Relaxed surfaces of SrBa3Si4Ag8S16 (F222)

Miller indices refer to the conventional cell with roughly a = 13.6 Å, b = 13.4 Å, c = 15.7 Å. A slab's termination, or an adsorbate's site, needn't be the most stable one. Unless it was free, the lattice is the bulk crystal's, which may come from another functional.

A (100) slab (16 Ag, 6 Ba, 32 S, 8 Si and 2 Sr atoms), relaxed in r2SCAN+rVV10 with the first 24 atoms held:
64
Lattice="10.3074 0 0 -1.5899 10.184 0 0 0 28.5842" pbc="T T F"
Ba 5.154 0 12.582
Ag 9.075 1.04 12.567
Si 2.163 2.56 12.582
Ag 5.577 4.034 12.597
Ba -0.795 5.092 12.582
Ag 3.141 6.15 12.597
Si 6.554 7.624 12.582
Ag -0.357 9.144 12.567
S 0.457 2.385 13.844
S 8.261 7.799 13.844
S 3.855 2.736 13.866
S 4.862 7.448 13.866
S 7.418 0.881 14.718
S 1.3 9.303 14.718
S 7.163 4.317 14.762
S 1.554 5.867 14.762
Ba 0 0 15.991
Ag 3.893 1.033 15.976
Si 7.288 2.585 15.991
Ag 0.42 4.005 16.006
Sr 4.359 5.092 15.991
Ag 8.297 6.179 16.006
Si 1.43 7.599 15.991
Ag 4.825 9.151 15.976
S 7.133 4.221 7.798
S 1.585 5.963 7.798
S 7.721 0.717 7.876
S 0.997 9.467 7.876
Si 7.399 2.493 8.996
Si 1.318 7.691 8.996
Ag 4.001 0.828 9.153
Ag 0.385 4.309 9.152
Ba 4.359 5.092 9.169
Ag 8.332 5.875 9.152
Ag 4.716 9.356 9.153
Sr 0 0 9.358
S 5.637 2.294 10.271
S 9.143 2.736 10.28
S -0.425 7.448 10.28
S 3.08 7.89 10.271
S 2.259 0.847 11.325
S 2.091 4.28 11.327
S 6.627 5.904 11.327
S 6.458 9.337 11.325
S 5.549 2.423 17.204
S 3.169 7.761 17.204
S 8.997 2.73 17.25
S -0.28 7.454 17.25
S 2.164 4.279 18.236
S 6.553 5.905 18.236
S 2.227 0.776 18.288
S 6.491 9.408 18.288
Ba 5.154 0 19.359
Ag 9.34 1.034 19.409
Ag 5.339 4.073 19.373
Ba -0.795 5.092 19.363
Ag 3.379 6.111 19.373
Ag -0.623 9.15 19.409
Si 2.2 2.548 19.561
Si 6.517 7.636 19.561
S 0.445 2.524 20.748
S 8.273 7.66 20.748
S 3.951 2.59 20.753
S 4.767 7.594 20.753

A (110) slab (24 Ag, 9 Ba, 48 S, 12 Si and 3 Sr atoms), relaxed in r2SCAN+rVV10 with the first 40 atoms held:
96
Lattice="9.561 0 0 0 15.6608 0 0 0 30.1693" pbc="T T F"
Ag 6.969 1.613 12.676
Ag 2.222 2.286 12.71
Ag 2.172 5.545 12.659
Ag 6.948 6.217 12.697
Ag 6.964 9.443 12.713
Ag 2.151 10.116 12.68
Ag 2.201 13.375 12.73
Ag 6.985 14.048 12.693
S 4.596 2.768 13.33
S 9.345 6.627 13.314
S 4.547 10.465 13.342
S 9.367 14.511 13.304
Ba 4.536 0 15.085
Si 9.316 0.021 15.085
S 1.527 1.204 15.086
S 7.545 1.204 15.083
Ba 9.316 3.915 15.085
Si 4.536 3.975 15.085
S 2.794 5.196 15.066
S 6.278 5.196 15.103
Sr 4.536 7.83 15.085
Si 9.316 7.809 15.085
S 1.536 8.98 15.064
S 7.536 8.98 15.105
Si 4.536 11.686 15.085
Ba 9.316 11.746 15.085
S 2.78 12.893 15.114
S 6.292 12.893 15.055
S 4.476 2.768 16.84
S 4.525 10.465 16.827
S 9.288 6.627 16.856
S 9.266 14.511 16.865
Ag 6.871 13.375 17.439
Ag 2.102 1.613 17.493
Ag 6.85 2.286 17.46
Ag 6.9 5.545 17.51
Ag 2.123 6.217 17.472
Ag 2.107 9.443 17.456
Ag 6.921 10.116 17.489
Ag 2.086 14.048 17.477
S 9.458 3.368 8.019
S 4.858 14.506 8.297
Ag 1.715 1.967 8.546
Ag 2.6 13.827 8.549
Ag 7.617 2.019 8.564
S 4.308 6.638 8.597
S 9.264 10.486 8.578
Ag 6.713 6.521 8.734
Si 9.507 4.006 10.138
Si 4.662 15.501 10.127
S 1.67 5.182 10.239
Si 9.217 11.683 10.221
S 2.898 1.056 10.334
S 6.372 1.133 10.325
Si 4.502 7.869 10.325
S 6.383 8.911 10.257
S 2.893 9.222 10.308
Ba 4.834 11.673 10.302
S 7.644 13.114 10.25
Ba 4.629 4.051 10.398
S 7.718 5.106 10.39
Ba 0.016 8.014 10.369
S 1.48 12.895 10.388
Sr 9.419 15.423 10.556
S 9.452 2.563 11.742
S 4.592 14.437 11.979
S 9.279 10.659 12.127
S 4.539 6.706 12.155
S 4.533 6.706 18.014
S 9.354 10.659 18.042
S 4.48 14.437 18.19
S 9.181 2.563 18.427
Sr 9.214 15.423 19.613
S 2.699 1.133 19.844
S 6.174 1.056 19.836
Ba 4.443 4.051 19.771
S 1.354 5.106 19.779
Si 4.57 7.869 19.844
Ba 9.056 8.014 19.8
S 7.592 12.895 19.781
S 7.402 5.182 19.931
S 2.689 8.911 19.912
S 6.179 9.222 19.861
Ba 4.238 11.673 19.867
Si 9.416 11.683 19.948
S 1.428 13.114 19.919
Si 9.125 4.006 20.031
Si 4.41 15.501 20.043
Ag 2.359 6.521 21.436
Ag 1.455 2.019 21.606
Ag 7.357 1.967 21.624
S 4.764 6.638 21.573
S 9.369 10.486 21.592
Ag 6.472 13.827 21.62
S 4.213 14.506 21.872
S 9.175 3.368 22.15

A (001) slab (16 Ag, 6 Ba, 32 S, 8 Si and 2 Sr atoms), relaxed in r2SCAN+rVV10 with the first 26 atoms held:
64
Lattice="9.561 0 0 -0.163 9.5596 0 0 0 30.7882" pbc="T T F"
S 6.552 0.002 12.241
S 2.846 9.558 12.241
S 1.699 4.759 12.295
S 7.699 4.8 12.295
Ba 0 0 13.445
Si 4.781 0 13.424
Sr 4.699 4.78 13.445
Si -0.082 4.78 13.466
S 4.73 1.78 14.594
S 9.508 3.009 14.648
S -0.11 6.551 14.648
S 4.668 7.779 14.594
Ag 7.111 2.392 15.058
Ag 2.286 7.167 15.058
Ag 2.335 2.354 15.73
Ag 7.063 7.205 15.73
S 2.957 4.761 16.079
S 6.441 4.799 16.079
S 7.805 0.03 16.213
S 1.593 9.53 16.213
Si 4.699 4.78 17.3
Si 0 0 17.42
Ba 4.781 0 17.36
Ba -0.082 4.78 17.36
S 4.759 3.025 18.507
S 4.639 6.535 18.507
S 1.803 0.077 8.24
S 7.594 9.482 8.24
Ag 2.354 2.398 8.339
S 2.905 4.72 8.312
S 6.493 4.839 8.312
Ag 7.044 7.161 8.339
Si 0 0 9.373
Si 4.699 4.78 9.463
Ba 4.781 0 9.588
Ba -0.082 4.78 9.609
S 9.485 1.751 10.634
S -0.087 7.809 10.634
S 4.757 3.045 10.743
S 4.641 6.514 10.743
Ag 2.328 2.379 11.342
Ag 7.07 7.181 11.342
Ag 7.144 2.405 11.629
Ag 2.254 7.155 11.629
S 9.53 1.755 18.612
S -0.132 7.805 18.612
Ag 2.381 2.408 19.231
Ag 7.017 7.152 19.231
Ag 7.108 2.358 19.483
Ag 2.29 7.201 19.483
S 1.681 4.761 20.13
S 7.717 4.799 20.13
S 3.011 0.063 20.215
S 6.387 9.496 20.215
Sr 0 0 21.081
Ba 4.699 4.78 21.222
Si -0.082 4.78 21.379
Si 4.781 0 21.466
Ag 7.173 2.354 22.474
S 9.486 2.937 22.469
S -0.088 6.622 22.469
Ag 2.225 7.205 22.474
S 4.848 1.81 22.584
S 4.55 7.749 22.584

A (010) slab (16 Ag, 6 Ba, 32 S, 8 Si and 2 Sr atoms), relaxed in r2SCAN+rVV10 with the first 24 atoms held:
64
Lattice="10.3827 0 0 -1.4283 10.284 0 0 0 28.3319" pbc="T T F"
Sr 0 0 12.494
Ag 3.445 1.501 12.483
Si 7.475 2.532 12.494
Ag 1.012 3.619 12.506
Ba 4.477 5.142 12.494
Ag 7.942 6.665 12.506
Si 1.48 7.752 12.494
Ag 5.509 8.783 12.483
S 7.589 0.803 13.729
S 7.401 4.284 13.704
S 1.554 6 13.704
S 1.366 9.481 13.729
S 0.529 2.357 14.612
S 3.975 2.732 14.603
S 4.979 7.552 14.603
S 8.426 7.927 14.612
Ba 5.191 0 15.846
Si 2.254 2.557 15.846
Ag 6.211 3.652 15.81
Ba -0.714 5.142 15.846
Ag 2.744 6.632 15.81
Si 6.7 7.727 15.846
Ag 8.669 1.512 15.881
Ag 0.286 8.772 15.881
S 0.469 2.536 7.798
S 3.998 2.603 7.825
S 4.956 7.681 7.825
S 8.485 7.748 7.798
Si 2.225 2.576 8.969
Si 6.73 7.708 8.969
Ba 5.191 0 9.25
Ag 9.446 1.067 9.231
Ag 5.422 4.058 9.247
Ba -0.714 5.142 9.249
Ag 3.532 6.226 9.247
Ag -0.492 9.217 9.231
S 2.215 0.835 10.296
S 2.219 4.333 10.273
S 6.736 5.951 10.273
S 6.74 9.45 10.296
S 5.726 2.36 11.298
S 9.218 2.693 11.293
S -0.264 7.591 11.293
S 3.228 7.924 11.298
S 2.202 4.309 17.048
S 6.753 5.975 17.048
S 2.295 0.823 17.078
S 6.66 9.461 17.078
S 5.638 2.389 18.054
S 9.132 2.826 18.099
S -0.178 7.458 18.099
S 3.317 7.895 18.054
Sr 4.477 5.142 18.916
Ba 0 0 19.145
Ag 3.997 0.78 19.126
Ag 0.478 4.338 19.116
Ag 8.476 5.946 19.116
Ag 4.958 9.504 19.126
Si 7.36 2.623 19.376
Si 1.595 7.661 19.376
S 7.586 0.875 20.54
S 7.065 4.409 20.469
S 1.889 5.875 20.469
S 1.368 9.409 20.54
